Relaxed structures from a DFT study of an adlayer of CH3C on Si-terminated TiSi(210) (axes b < c < a)

They can include metastable forms and reference structures, such as a clean host or a free molecule. Learned potentials proposed many of the starting structures, and made any amorphous part.

A slab (C2H3Si32Ti32), relaxed in rev-vdW-DF2 with the first 36 atoms held:
69
Lattice="10.9641 0 0 -4.5495 8.8918 0 0 0 25" pbc="T T F"
Si -0.157 1.901 6
Si 4.657 3.206 6
Si -2.432 6.347 6
Si 2.382 7.652 6
Ti 2.087 3.151 6.142
Ti 6.984 4.295 6.142
Ti -0.188 7.597 6.142
Ti 4.709 8.741 6.142
Ti 1.447 0.019 6.636
Ti 6.344 1.162 6.636
Ti -0.828 4.465 6.636
Ti 4.069 5.608 6.636
Si 3.774 1.107 6.778
Si 8.588 2.413 6.778
Si 1.499 5.553 6.778
Si 6.313 6.859 6.778
Si 8.401 0.67 8.426
Si 2.251 1.975 8.426
Si 6.126 5.116 8.426
Si -0.024 6.421 8.426
Ti -0.319 1.92 8.568
Ti 4.578 3.064 8.568
Ti -2.594 6.366 8.568
Ti 2.303 7.51 8.568
Ti 7.73 3.234 9.062
Ti 1.663 4.377 9.062
Ti 5.455 7.68 9.062
Ti -0.612 8.823 9.062
Si 6.182 1.181 9.204
Si -0.907 4.322 9.204
Si 3.907 5.627 9.204
Si -3.182 8.768 9.204
Si -0.155 0.744 10.852
Si 3.72 3.885 10.852
Si -2.43 5.19 10.852
Si 1.445 8.331 10.852
Ti 8.233 0.71 11.033
Ti 2.174 1.819 11.033
Ti 5.956 5.14 11.034
Ti -0.104 6.269 11.044
Ti 5.327 2 11.518
Ti -0.755 3.14 11.51
Ti 3.046 6.438 11.5
Ti -3.019 7.572 11.505
Si 7.618 3.14 11.641
Si 1.515 4.347 11.624
Si 5.35 7.582 11.607
Si -0.759 8.791 11.625
Ti -2.514 5.098 13.342
Ti -0.258 0.668 13.442
Ti 3.606 3.927 13.352
Si 3.867 8.32 13.407
Ti 1.296 8.357 13.354
Si 1.35 2.742 13.476
Si 6.166 3.93 13.532
Si -0.977 7.171 13.529
Ti 2.952 0.829 13.774
Ti 7.876 1.912 13.84
Ti 0.692 5.301 13.774
Ti 5.596 6.359 13.756
Si 5.22 1.841 14.194
Si -0.886 3.29 14.207
Si 2.976 6.287 14.197
Si -3.216 7.643 14.195
C 9.63 1.577 14.922
H 7.634 1.653 15.895
C 8.748 1.433 16.116
H 8.736 0.407 16.516
H 8.977 2.146 16.922

A slab (C2H3Si32Ti32), relaxed in rev-vdW-DF2 with the first 36 atoms held:
69
Lattice="10.9641 0 0 -4.5495 8.8918 0 0 0 25" pbc="T T F"
Si -0.157 1.901 6
Si 4.657 3.206 6
Si -2.432 6.347 6
Si 2.382 7.652 6
Ti 2.087 3.151 6.142
Ti 6.984 4.295 6.142
Ti -0.188 7.597 6.142
Ti 4.709 8.741 6.142
Ti 1.447 0.019 6.636
Ti 6.344 1.162 6.636
Ti -0.828 4.465 6.636
Ti 4.069 5.608 6.636
Si 3.774 1.107 6.778
Si 8.588 2.413 6.778
Si 1.499 5.553 6.778
Si 6.313 6.859 6.778
Si 8.401 0.67 8.426
Si 2.251 1.975 8.426
Si 6.126 5.116 8.426
Si -0.024 6.421 8.426
Ti -0.319 1.92 8.568
Ti 4.578 3.064 8.568
Ti -2.594 6.366 8.568
Ti 2.303 7.51 8.568
Ti 7.73 3.234 9.062
Ti 1.663 4.377 9.062
Ti 5.455 7.68 9.062
Ti -0.612 8.823 9.062
Si 6.182 1.181 9.204
Si -0.907 4.322 9.204
Si 3.907 5.627 9.204
Si -3.182 8.768 9.204
Si -0.155 0.744 10.852
Si 3.72 3.885 10.852
Si -2.43 5.19 10.852
Si 1.445 8.331 10.852
Ti 8.22 0.693 11.041
Ti 2.174 1.825 11.043
Ti 5.952 5.139 11.04
Ti -0.096 6.265 11.031
Ti 5.322 2.002 11.511
Ti -0.749 3.144 11.517
Ti 3.051 6.443 11.497
Ti -3.023 7.59 11.508
Si 7.624 3.134 11.632
Si 1.521 4.348 11.623
Si 5.356 7.574 11.609
Si -0.76 8.798 11.617
Ti -0.191 0.631 13.349
Ti 3.587 3.964 13.362
Ti -2.483 5.091 13.353
Si 3.942 8.339 13.433
Ti 1.311 8.412 13.423
Si 1.316 2.743 13.533
Si 6.194 3.963 13.494
Si -0.975 7.17 13.506
Ti 2.896 0.814 13.75
Ti 7.855 1.917 13.845
Ti 0.667 5.278 13.764
Ti 5.584 6.362 13.777
Si 5.144 1.936 14.181
Si -0.916 3.213 14.186
Si 2.965 6.304 14.195
Si -3.214 7.622 14.191
C 6.46 0.743 14.913
H 8.103 1.813 15.947
C 7.262 1.051 16.132
H 7.779 0.165 16.532
H 6.668 1.53 16.927

A slab (C2H3Si32Ti32), relaxed in rev-vdW-DF2 with the first 36 atoms held:
69
Lattice="10.9641 0 0 -4.5495 8.8918 0 0 0 25" pbc="T T F"
Si -0.157 1.901 6
Si 4.657 3.206 6
Si -2.432 6.347 6
Si 2.382 7.652 6
Ti 2.087 3.151 6.142
Ti 6.984 4.295 6.142
Ti -0.188 7.597 6.142
Ti 4.709 8.741 6.142
Ti 1.447 0.019 6.636
Ti 6.344 1.162 6.636
Ti -0.828 4.465 6.636
Ti 4.069 5.608 6.636
Si 3.774 1.107 6.778
Si 8.588 2.413 6.778
Si 1.499 5.553 6.778
Si 6.313 6.859 6.778
Si 8.401 0.67 8.426
Si 2.251 1.975 8.426
Si 6.126 5.116 8.426
Si -0.024 6.421 8.426
Ti -0.319 1.92 8.568
Ti 4.578 3.064 8.568
Ti -2.594 6.366 8.568
Ti 2.303 7.51 8.568
Ti 7.73 3.234 9.062
Ti 1.663 4.377 9.062
Ti 5.455 7.68 9.062
Ti -0.612 8.823 9.062
Si 6.182 1.181 9.204
Si -0.907 4.322 9.204
Si 3.907 5.627 9.204
Si -3.182 8.768 9.204
Si -0.155 0.744 10.852
Si 3.72 3.885 10.852
Si -2.43 5.19 10.852
Si 1.445 8.331 10.852
Ti 8.23 0.696 11.033
Ti 2.171 1.823 11.044
Ti 5.959 5.152 11.03
Ti -0.096 6.265 11.033
Ti 5.319 1.992 11.504
Ti -0.746 3.129 11.505
Ti 3.04 6.444 11.505
Ti -3.033 7.581 11.532
Si 7.619 3.14 11.61
Si 1.516 4.341 11.625
Si 5.339 7.585 11.636
Si -0.759 8.791 11.627
Ti -0.234 0.653 13.338
Ti 3.578 3.913 13.353
Si 6.15 3.878 13.443
Ti -2.527 5.123 13.415
Ti 1.331 8.372 13.351
Si 1.303 2.726 13.529
Si -0.927 7.185 13.489
Si 3.896 8.375 13.525
Ti 2.964 0.849 13.779
Ti 7.869 1.913 13.755
Ti 0.678 5.277 13.771
Ti 5.633 6.353 13.831
Si 5.251 1.836 14.198
Si -0.941 3.201 14.181
Si 2.966 6.282 14.19
Si -3.158 7.733 14.247
C 7.242 6.09 15.001
C 7.588 5.574 16.379
H -2.309 5.312 16.498
H 6.999 4.67 16.613
H 7.356 6.331 17.148

A slab (C2H3Si32Ti32), relaxed in rev-vdW-DF2 with the first 36 atoms held:
69
Lattice="10.9641 0 0 -4.5495 8.8918 0 0 0 25" pbc="T T F"
Si -0.157 1.901 6
Si 4.657 3.206 6
Si -2.432 6.347 6
Si 2.382 7.652 6
Ti 2.087 3.151 6.142
Ti 6.984 4.295 6.142
Ti -0.188 7.597 6.142
Ti 4.709 8.741 6.142
Ti 1.447 0.019 6.636
Ti 6.344 1.162 6.636
Ti -0.828 4.465 6.636
Ti 4.069 5.608 6.636
Si 3.774 1.107 6.778
Si 8.588 2.413 6.778
Si 1.499 5.553 6.778
Si 6.313 6.859 6.778
Si 8.401 0.67 8.426
Si 2.251 1.975 8.426
Si 6.126 5.116 8.426
Si -0.024 6.421 8.426
Ti -0.319 1.92 8.568
Ti 4.578 3.064 8.568
Ti -2.594 6.366 8.568
Ti 2.303 7.51 8.568
Ti 7.73 3.234 9.062
Ti 1.663 4.377 9.062
Ti 5.455 7.68 9.062
Ti -0.612 8.823 9.062
Si 6.182 1.181 9.204
Si -0.907 4.322 9.204
Si 3.907 5.627 9.204
Si -3.182 8.768 9.204
Si -0.155 0.744 10.852
Si 3.72 3.885 10.852
Si -2.43 5.19 10.852
Si 1.445 8.331 10.852
Ti 8.218 0.682 11.037
Ti 2.172 1.824 11.043
Ti 5.953 5.139 11.036
Ti -0.099 6.264 11.034
Ti 5.329 1.995 11.529
Ti -0.739 3.15 11.506
Ti 3.051 6.442 11.495
Ti -3.024 7.59 11.51
Si 7.635 3.13 11.63
Si 1.523 4.349 11.623
Si 5.353 7.574 11.614
Si -0.76 8.797 11.617
Ti -0.197 0.632 13.353
Ti 3.581 3.949 13.361
Ti -2.487 5.091 13.353
Ti 1.295 8.409 13.398
Si 1.305 2.742 13.53
Si 6.182 3.953 13.476
Si -0.98 7.172 13.513
Si 3.938 8.34 13.461
Ti 2.894 0.817 13.747
Ti 7.813 1.901 13.82
Ti 0.656 5.276 13.757
Ti 5.582 6.351 13.774
Si 5.157 1.899 14.212
Si -0.937 3.192 14.189
Si 2.958 6.295 14.182
Si -3.221 7.624 14.19
C 6.559 0.823 14.977
C 6.537 0.272 16.387
H 1.184 8.428 16.567
H 2.945 8.66 16.608
H 6.414 1.082 17.126

A slab (C4H6Si32Ti32), relaxed in rev-vdW-DF2 with the first 36 atoms held:
74
Lattice="10.9641 0 0 -4.5495 8.8918 0 0 0 25" pbc="T T F"
Si -0.157 1.901 6
Si 4.657 3.206 6
Si -2.432 6.347 6
Si 2.382 7.652 6
Ti 2.087 3.151 6.142
Ti 6.984 4.295 6.142
Ti -0.188 7.597 6.142
Ti 4.709 8.741 6.142
Ti 1.447 0.019 6.636
Ti 6.344 1.162 6.636
Ti -0.828 4.465 6.636
Ti 4.069 5.608 6.636
Si 3.774 1.107 6.778
Si 8.588 2.413 6.778
Si 1.499 5.553 6.778
Si 6.313 6.859 6.778
Si 8.401 0.67 8.426
Si 2.251 1.975 8.426
Si 6.126 5.116 8.426
Si -0.024 6.421 8.426
Ti -0.319 1.92 8.568
Ti 4.578 3.064 8.568
Ti -2.594 6.366 8.568
Ti 2.303 7.51 8.568
Ti 7.73 3.234 9.062
Ti 1.663 4.377 9.062
Ti 5.455 7.68 9.062
Ti -0.612 8.823 9.062
Si 6.182 1.181 9.204
Si -0.907 4.322 9.204
Si 3.907 5.627 9.204
Si -3.182 8.768 9.204
Si -0.155 0.744 10.852
Si 3.72 3.885 10.852
Si -2.43 5.19 10.852
Si 1.445 8.331 10.852
Ti 8.234 0.705 11.027
Ti 2.17 1.824 11.037
Ti 5.96 5.151 11.027
Ti -0.105 6.27 11.037
Ti 5.332 1.995 11.509
Ti -0.748 3.126 11.503
Ti 3.058 6.441 11.509
Ti -3.023 7.572 11.503
Si 7.625 3.136 11.62
Si 1.511 4.352 11.621
Si 5.35 7.582 11.621
Si -0.763 8.797 11.621
Ti -0.282 0.697 13.427
Ti 3.587 3.928 13.351
Si 6.138 3.889 13.414
Ti -2.557 5.143 13.427
Si 3.864 8.335 13.415
Ti 1.313 8.374 13.351
Si 1.342 2.746 13.475
Si -0.932 7.192 13.475
Ti 2.982 0.862 13.777
Ti 7.875 1.919 13.826
Ti 0.707 5.308 13.777
Ti 5.6 6.365 13.826
Si 5.235 1.852 14.204
Si -0.891 3.31 14.215
Si 2.961 6.298 14.204
Si -3.166 7.757 14.216
C 9.631 1.595 14.929
C 7.357 6.042 14.929
H 7.622 1.717 15.877
H 5.348 6.159 15.877
C 8.729 1.467 16.11
C 6.455 5.91 16.109
H 8.687 0.441 16.509
H 6.414 4.884 16.507
H 8.963 2.176 16.919
H 6.687 6.618 16.919

A slab (C4H6Si32Ti32), relaxed in rev-vdW-DF2 with the first 36 atoms held:
74
Lattice="10.9641 0 0 -4.5495 8.8918 0 0 0 25" pbc="T T F"
Si -0.157 1.901 6
Si 4.657 3.206 6
Si -2.432 6.347 6
Si 2.382 7.652 6
Ti 2.087 3.151 6.142
Ti 6.984 4.295 6.142
Ti -0.188 7.597 6.142
Ti 4.709 8.741 6.142
Ti 1.447 0.019 6.636
Ti 6.344 1.162 6.636
Ti -0.828 4.465 6.636
Ti 4.069 5.608 6.636
Si 3.774 1.107 6.778
Si 8.588 2.413 6.778
Si 1.499 5.553 6.778
Si 6.313 6.859 6.778
Si 8.401 0.67 8.426
Si 2.251 1.975 8.426
Si 6.126 5.116 8.426
Si -0.024 6.421 8.426
Ti -0.319 1.92 8.568
Ti 4.578 3.064 8.568
Ti -2.594 6.366 8.568
Ti 2.303 7.51 8.568
Ti 7.73 3.234 9.062
Ti 1.663 4.377 9.062
Ti 5.455 7.68 9.062
Ti -0.612 8.823 9.062
Si 6.182 1.181 9.204
Si -0.907 4.322 9.204
Si 3.907 5.627 9.204
Si -3.182 8.768 9.204
Si -0.155 0.744 10.852
Si 3.72 3.885 10.852
Si -2.43 5.19 10.852
Si 1.445 8.331 10.852
Ti 8.235 0.7 11.024
Ti 2.175 1.823 11.037
Ti 5.959 5.153 11.026
Ti -0.104 6.269 11.036
Ti 5.319 1.994 11.496
Ti -0.752 3.12 11.528
Ti 3.056 6.441 11.512
Ti -3.024 7.575 11.503
Si 7.621 3.133 11.614
Si 1.512 4.349 11.623
Si 5.346 7.586 11.623
Si -0.762 8.793 11.62
Ti -0.276 0.704 13.403
Ti 3.587 3.925 13.351
Si 6.142 3.884 13.408
Ti -2.554 5.145 13.417
Si 3.872 8.339 13.45
Ti 1.32 8.374 13.351
Si 1.337 2.742 13.488
Si -0.925 7.189 13.475
Ti 2.982 0.864 13.773
Ti 7.907 1.915 13.818
Ti 0.705 5.301 13.781
Ti 5.599 6.361 13.82
Si 5.255 1.847 14.201
Si 2.96 6.293 14.203
Si -3.159 7.753 14.195
Si -0.89 3.311 14.261
C 7.355 6.05 14.918
C 9.498 1.673 15.007
H 5.348 6.125 15.87
C 6.461 5.908 16.103
C 9.902 1.102 16.345
H -0.004 0.776 16.388
H 6.447 4.884 16.508
H 9.274 0.232 16.606
H 6.678 6.627 16.909
H 9.778 1.856 17.142

A slab (C4H6Si32Ti32), relaxed in rev-vdW-DF2 with the first 36 atoms held:
74
Lattice="10.9641 0 0 -4.5495 8.8918 0 0 0 25" pbc="T T F"
Si -0.157 1.901 6
Si 4.657 3.206 6
Si -2.432 6.347 6
Si 2.382 7.652 6
Ti 2.087 3.151 6.142
Ti 6.984 4.295 6.142
Ti -0.188 7.597 6.142
Ti 4.709 8.741 6.142
Ti 1.447 0.019 6.636
Ti 6.344 1.162 6.636
Ti -0.828 4.465 6.636
Ti 4.069 5.608 6.636
Si 3.774 1.107 6.778
Si 8.588 2.413 6.778
Si 1.499 5.553 6.778
Si 6.313 6.859 6.778
Si 8.401 0.67 8.426
Si 2.251 1.975 8.426
Si 6.126 5.116 8.426
Si -0.024 6.421 8.426
Ti -0.319 1.92 8.568
Ti 4.578 3.064 8.568
Ti -2.594 6.366 8.568
Ti 2.303 7.51 8.568
Ti 7.73 3.234 9.062
Ti 1.663 4.377 9.062
Ti 5.455 7.68 9.062
Ti -0.612 8.823 9.062
Si 6.182 1.181 9.204
Si -0.907 4.322 9.204
Si 3.907 5.627 9.204
Si -3.182 8.768 9.204
Si -0.155 0.744 10.852
Si 3.72 3.885 10.852
Si -2.43 5.19 10.852
Si 1.445 8.331 10.852
Ti 8.237 0.699 11.036
Ti 2.184 1.818 11.023
Ti 5.958 5.136 11.027
Ti -0.112 6.278 11.036
Ti 5.324 1.995 11.52
Ti -0.753 3.147 11.501
Ti 3.038 6.454 11.496
Ti -3.011 7.577 11.511
Si 7.625 3.128 11.645
Si 1.515 4.364 11.598
Si 5.351 7.573 11.602
Si -0.759 8.795 11.642
Ti -2.497 5.108 13.339
Ti 1.307 8.309 13.337
Ti -0.27 0.652 13.441
Si 1.286 2.746 13.353
Ti 3.603 3.853 13.443
Si 3.868 8.303 13.411
Si 6.208 3.943 13.478
Si -0.972 7.16 13.535
Ti 2.943 0.844 13.849
Ti 0.702 5.3 13.76
Ti 5.609 6.358 13.751
Ti 7.914 1.902 13.87
Si 5.349 1.809 14.204
Si -0.865 3.309 14.222
Si 2.993 6.259 14.204
Si -3.22 7.621 14.205
C 9.669 1.603 14.944
C 3.731 2.434 14.942
H 2.467 0.853 15.859
H 7.671 1.636 15.911
C 8.792 1.443 16.139
C 3.026 1.839 16.111
H 8.798 0.417 16.539
H 2.223 2.483 16.5
H 3.695 1.534 16.931
H 8.997 2.164 16.945

A slab (C4H6Si32Ti32), relaxed in rev-vdW-DF2 with the first 36 atoms held:
74
Lattice="10.9641 0 0 -4.5495 8.8918 0 0 0 25" pbc="T T F"
Si -0.157 1.901 6
Si 4.657 3.206 6
Si -2.432 6.347 6
Si 2.382 7.652 6
Ti 2.087 3.151 6.142
Ti 6.984 4.295 6.142
Ti -0.188 7.597 6.142
Ti 4.709 8.741 6.142
Ti 1.447 0.019 6.636
Ti 6.344 1.162 6.636
Ti -0.828 4.465 6.636
Ti 4.069 5.608 6.636
Si 3.774 1.107 6.778
Si 8.588 2.413 6.778
Si 1.499 5.553 6.778
Si 6.313 6.859 6.778
Si 8.401 0.67 8.426
Si 2.251 1.975 8.426
Si 6.126 5.116 8.426
Si -0.024 6.421 8.426
Ti -0.319 1.92 8.568
Ti 4.578 3.064 8.568
Ti -2.594 6.366 8.568
Ti 2.303 7.51 8.568
Ti 7.73 3.234 9.062
Ti 1.663 4.377 9.062
Ti 5.455 7.68 9.062
Ti -0.612 8.823 9.062
Si 6.182 1.181 9.204
Si -0.907 4.322 9.204
Si 3.907 5.627 9.204
Si -3.182 8.768 9.204
Si -0.155 0.744 10.852
Si 3.72 3.885 10.852
Si -2.43 5.19 10.852
Si 1.445 8.331 10.852
Ti 8.225 0.685 11.044
Ti 2.181 1.824 11.033
Ti 5.954 5.135 11.034
Ti -0.103 6.272 11.028
Ti 5.314 1.993 11.519
Ti -0.748 3.15 11.507
Ti 3.048 6.454 11.505
Ti -3.017 7.593 11.515
Si 7.627 3.125 11.629
Si 1.521 4.361 11.599
Si 5.358 7.566 11.608
Si -0.764 8.796 11.629
Ti -0.212 0.62 13.347
Ti -2.464 5.096 13.349
Si 1.255 2.737 13.4
Ti 3.577 3.906 13.448
Si 3.941 8.325 13.441
Ti 1.311 8.367 13.404
Si 6.232 3.973 13.461
Si -0.97 7.153 13.525
Ti 0.681 5.275 13.75
Ti 2.929 0.837 13.83
Ti 7.926 1.921 13.845
Ti 5.594 6.359 13.777
Si 5.291 1.876 14.129
Si -0.893 3.227 14.207
Si 2.977 6.286 14.212
Si -3.214 7.607 14.197
C 6.57 0.669 14.883
C 3.703 2.436 14.928
H 2.548 0.789 15.867
H 8.188 1.753 15.947
C 7.351 0.985 16.115
C 3.069 1.795 16.113
H 7.87 0.101 16.519
H 2.256 2.399 16.545
H 3.78 1.505 16.903
H 6.74 1.451 16.905

A slab (C6H9Si32Ti32), relaxed in rev-vdW-DF2 with the first 36 atoms held:
79
Lattice="10.9641 0 0 -4.5495 8.8918 0 0 0 25" pbc="T T F"
Si -0.157 1.901 6
Si 4.657 3.206 6
Si -2.432 6.347 6
Si 2.382 7.652 6
Ti 2.087 3.151 6.142
Ti 6.984 4.295 6.142
Ti -0.188 7.597 6.142
Ti 4.709 8.741 6.142
Ti 1.447 0.019 6.636
Ti 6.344 1.162 6.636
Ti -0.828 4.465 6.636
Ti 4.069 5.608 6.636
Si 3.774 1.107 6.778
Si 8.588 2.413 6.778
Si 1.499 5.553 6.778
Si 6.313 6.859 6.778
Si 8.401 0.67 8.426
Si 2.251 1.975 8.426
Si 6.126 5.116 8.426
Si -0.024 6.421 8.426
Ti -0.319 1.92 8.568
Ti 4.578 3.064 8.568
Ti -2.594 6.366 8.568
Ti 2.303 7.51 8.568
Ti 7.73 3.234 9.062
Ti 1.663 4.377 9.062
Ti 5.455 7.68 9.062
Ti -0.612 8.823 9.062
Si 6.182 1.181 9.204
Si -0.907 4.322 9.204
Si 3.907 5.627 9.204
Si -3.182 8.768 9.204
Si -0.155 0.744 10.852
Si 3.72 3.885 10.852
Si -2.43 5.19 10.852
Si 1.445 8.331 10.852
Ti 8.24 0.696 11.024
Ti 2.18 1.824 11.019
Ti 5.961 5.122 11.028
Ti -0.102 6.278 11.03
Ti 5.314 2.009 11.512
Ti -0.745 3.154 11.507
Ti 3.037 6.454 11.495
Ti -3.009 7.583 11.502
Si 7.628 3.117 11.643
Si 1.516 4.369 11.62
Si 5.361 7.56 11.593
Si -0.758 8.807 11.623
Ti -2.511 5.094 13.333
Ti -0.255 0.649 13.441
Si 1.291 2.733 13.359
Ti 3.613 3.812 13.428
Si -1.023 7.157 13.415
Ti 1.322 8.247 13.418
Si 3.914 8.317 13.355
Si 6.209 3.929 13.476
Ti 2.951 0.836 13.843
Ti 5.657 6.361 13.753
Ti 7.926 1.889 13.872
Ti 0.703 5.298 13.86
Si 5.366 1.786 14.216
Si -0.865 3.295 14.216
Si 3.127 6.233 14.232
Si -3.203 7.63 14.217
C 1.489 6.901 14.949
C 9.683 1.611 14.955
C 3.753 2.427 14.95
H 2.509 0.819 15.856
H 7.666 1.526 15.882
H 0.395 5.213 15.898
C 8.793 1.397 16.131
C 3.052 1.813 16.113
C 0.858 6.253 16.133
H 8.846 0.371 16.525
H 2.238 2.442 16.507
H 0.01 6.828 16.537
H 3.725 1.512 16.931
H 8.94 2.123 16.946
H 1.567 6.01 16.94

A slab (C6H9Si32Ti32), relaxed in rev-vdW-DF2 with the first 36 atoms held:
79
Lattice="10.9641 0 0 -4.5495 8.8918 0 0 0 25" pbc="T T F"
Si -0.157 1.901 6
Si 4.657 3.206 6
Si -2.432 6.347 6
Si 2.382 7.652 6
Ti 2.087 3.151 6.142
Ti 6.984 4.295 6.142
Ti -0.188 7.597 6.142
Ti 4.709 8.741 6.142
Ti 1.447 0.019 6.636
Ti 6.344 1.162 6.636
Ti -0.828 4.465 6.636
Ti 4.069 5.608 6.636
Si 3.774 1.107 6.778
Si 8.588 2.413 6.778
Si 1.499 5.553 6.778
Si 6.313 6.859 6.778
Si 8.401 0.67 8.426
Si 2.251 1.975 8.426
Si 6.126 5.116 8.426
Si -0.024 6.421 8.426
Ti -0.319 1.92 8.568
Ti 4.578 3.064 8.568
Ti -2.594 6.366 8.568
Ti 2.303 7.51 8.568
Ti 7.73 3.234 9.062
Ti 1.663 4.377 9.062
Ti 5.455 7.68 9.062
Ti -0.612 8.823 9.062
Si 6.182 1.181 9.204
Si -0.907 4.322 9.204
Si 3.907 5.627 9.204
Si -3.182 8.768 9.204
Si -0.155 0.744 10.852
Si 3.72 3.885 10.852
Si -2.43 5.19 10.852
Si 1.445 8.331 10.852
Ti 8.242 0.702 11.025
Ti 2.183 1.821 11.016
Ti 5.96 5.127 11.03
Ti -0.106 6.28 11.027
Ti 5.315 2.007 11.509
Ti -0.754 3.142 11.494
Ti 3.03 6.454 11.521
Ti -3.01 7.583 11.503
Si 7.624 3.122 11.643
Si 1.51 4.365 11.609
Si 5.357 7.565 11.598
Si -0.758 8.802 11.624
Ti -2.505 5.099 13.337
Ti -0.255 0.655 13.44
Si 1.29 2.74 13.35
Ti 3.616 3.816 13.421
Si -1.017 7.164 13.444
Ti 1.329 8.249 13.4
Si 3.904 8.32 13.367
Si 6.21 3.938 13.475
Ti 2.946 0.84 13.834
Ti 0.725 5.335 13.835
Ti 5.648 6.364 13.757
Ti 7.931 1.899 13.873
Si 5.366 1.796 14.193
Si -0.862 3.316 14.222
Si -3.208 7.633 14.216
Si 3.129 6.238 14.284
C 9.694 1.608 14.948
C 3.758 2.424 14.939
C 1.467 6.737 15.032
H 2.49 0.838 15.847
H 7.688 1.606 15.901
C 8.813 1.437 16.137
C 3.053 1.82 16.104
C 1.248 7.427 16.357
H 1.559 8.49 16.362
H 8.84 0.414 16.543
H 2.253 2.464 16.503
H 0.182 7.395 16.643
H 3.724 1.506 16.919
H 8.993 2.167 16.941
H 1.826 6.931 17.157

A slab (C6H9Si32Ti32), relaxed in rev-vdW-DF2 with the first 36 atoms held:
79
Lattice="10.9641 0 0 -4.5495 8.8918 0 0 0 25" pbc="T T F"
Si -0.157 1.901 6
Si 4.657 3.206 6
Si -2.432 6.347 6
Si 2.382 7.652 6
Ti 2.087 3.151 6.142
Ti 6.984 4.295 6.142
Ti -0.188 7.597 6.142
Ti 4.709 8.741 6.142
Ti 1.447 0.019 6.636
Ti 6.344 1.162 6.636
Ti -0.828 4.465 6.636
Ti 4.069 5.608 6.636
Si 3.774 1.107 6.778
Si 8.588 2.413 6.778
Si 1.499 5.553 6.778
Si 6.313 6.859 6.778
Si 8.401 0.67 8.426
Si 2.251 1.975 8.426
Si 6.126 5.116 8.426
Si -0.024 6.421 8.426
Ti -0.319 1.92 8.568
Ti 4.578 3.064 8.568
Ti -2.594 6.366 8.568
Ti 2.303 7.51 8.568
Ti 7.73 3.234 9.062
Ti 1.663 4.377 9.062
Ti 5.455 7.68 9.062
Ti -0.612 8.823 9.062
Si 6.182 1.181 9.204
Si -0.907 4.322 9.204
Si 3.907 5.627 9.204
Si -3.182 8.768 9.204
Si -0.155 0.744 10.852
Si 3.72 3.885 10.852
Si -2.43 5.19 10.852
Si 1.445 8.331 10.852
Ti 8.238 0.7 11.026
Ti 2.177 1.829 11.018
Ti 5.965 5.128 11.026
Ti -0.1 6.276 11.03
Ti 5.308 2.012 11.534
Ti -0.746 3.152 11.511
Ti 3.038 6.452 11.496
Ti -3.019 7.571 11.489
Si 7.626 3.122 11.648
Si 1.517 4.362 11.622
Si 5.357 7.564 11.592
Si -0.765 8.804 11.616
Ti -2.51 5.101 13.334
Ti -0.245 0.658 13.44
Si 1.303 2.738 13.392
Ti 3.626 3.818 13.403
Si -1.022 7.167 13.413
Ti 1.327 8.255 13.413
Si 3.919 8.327 13.357
Si 6.205 3.939 13.489
Ti 2.969 0.864 13.83
Ti 5.658 6.369 13.752
Ti 7.919 1.892 13.88
Ti 0.701 5.301 13.852
Si 5.358 1.805 14.245
Si -0.87 3.299 14.212
Si 3.126 6.241 14.213
Si -3.194 7.652 14.217
C 9.678 1.618 14.95
C 1.49 6.901 14.939
C 3.723 2.279 15.031
H 7.669 1.506 15.889
H 0.377 5.23 15.892
C 8.8 1.392 16.131
C 0.856 6.261 16.126
C 3.481 2.899 16.387
H 8.867 0.366 16.524
H 3.916 3.91 16.498
H 0.018 6.849 16.533
H 2.398 2.976 16.593
H 8.943 2.12 16.945
H 1.566 6.008 16.929
H 3.923 2.275 17.185

A slab (C6H9Si32Ti32), relaxed in rev-vdW-DF2 with the first 36 atoms held:
79
Lattice="10.9641 0 0 -4.5495 8.8918 0 0 0 25" pbc="T T F"
Si -0.157 1.901 6
Si 4.657 3.206 6
Si -2.432 6.347 6
Si 2.382 7.652 6
Ti 2.087 3.151 6.142
Ti 6.984 4.295 6.142
Ti -0.188 7.597 6.142
Ti 4.709 8.741 6.142
Ti 1.447 0.019 6.636
Ti 6.344 1.162 6.636
Ti -0.828 4.465 6.636
Ti 4.069 5.608 6.636
Si 3.774 1.107 6.778
Si 8.588 2.413 6.778
Si 1.499 5.553 6.778
Si 6.313 6.859 6.778
Si 8.401 0.67 8.426
Si 2.251 1.975 8.426
Si 6.126 5.116 8.426
Si -0.024 6.421 8.426
Ti -0.319 1.92 8.568
Ti 4.578 3.064 8.568
Ti -2.594 6.366 8.568
Ti 2.303 7.51 8.568
Ti 7.73 3.234 9.062
Ti 1.663 4.377 9.062
Ti 5.455 7.68 9.062
Ti -0.612 8.823 9.062
Si 6.182 1.181 9.204
Si -0.907 4.322 9.204
Si 3.907 5.627 9.204
Si -3.182 8.768 9.204
Si -0.155 0.744 10.852
Si 3.72 3.885 10.852
Si -2.43 5.19 10.852
Si 1.445 8.331 10.852
Ti 8.241 0.706 11.017
Ti 2.164 1.832 11.029
Ti 5.964 5.138 11.031
Ti -0.099 6.275 11.027
Ti 5.322 2.009 11.505
Ti -0.751 3.12 11.495
Ti 3.05 6.44 11.532
Ti -3.019 7.577 11.496
Si 7.625 3.128 11.62
Si 1.504 4.356 11.636
Si 5.362 7.569 11.624
Si -0.763 8.809 11.597
Ti 3.597 3.892 13.333
Ti -0.272 0.708 13.423
Si 6.141 3.881 13.421
Ti -2.565 5.14 13.421
Si -0.988 7.203 13.384
Ti 1.324 8.308 13.418
Si 3.9 8.351 13.366
Si 1.344 2.743 13.474
Ti 2.991 0.866 13.755
Ti 7.889 1.912 13.833
Ti 0.714 5.348 13.855
Ti 5.631 6.36 13.864
Si 5.25 1.831 14.204
Si -0.893 3.324 14.22
Si 3.089 6.287 14.249
Si -3.152 7.788 14.232
C 9.654 1.614 14.938
C 7.397 6.075 14.946
C 1.453 6.783 15.035
H 7.634 1.648 15.868
H 5.393 6.131 15.903
C 8.751 1.448 16.111
C 6.513 5.923 16.134
C 1.218 7.338 16.422
H 8.748 0.421 16.509
H 6.505 4.898 16.537
H 0.137 7.439 16.621
H 1.674 8.33 16.582
H 8.944 2.165 16.925
H 6.719 6.644 16.94
H 1.633 6.663 17.191
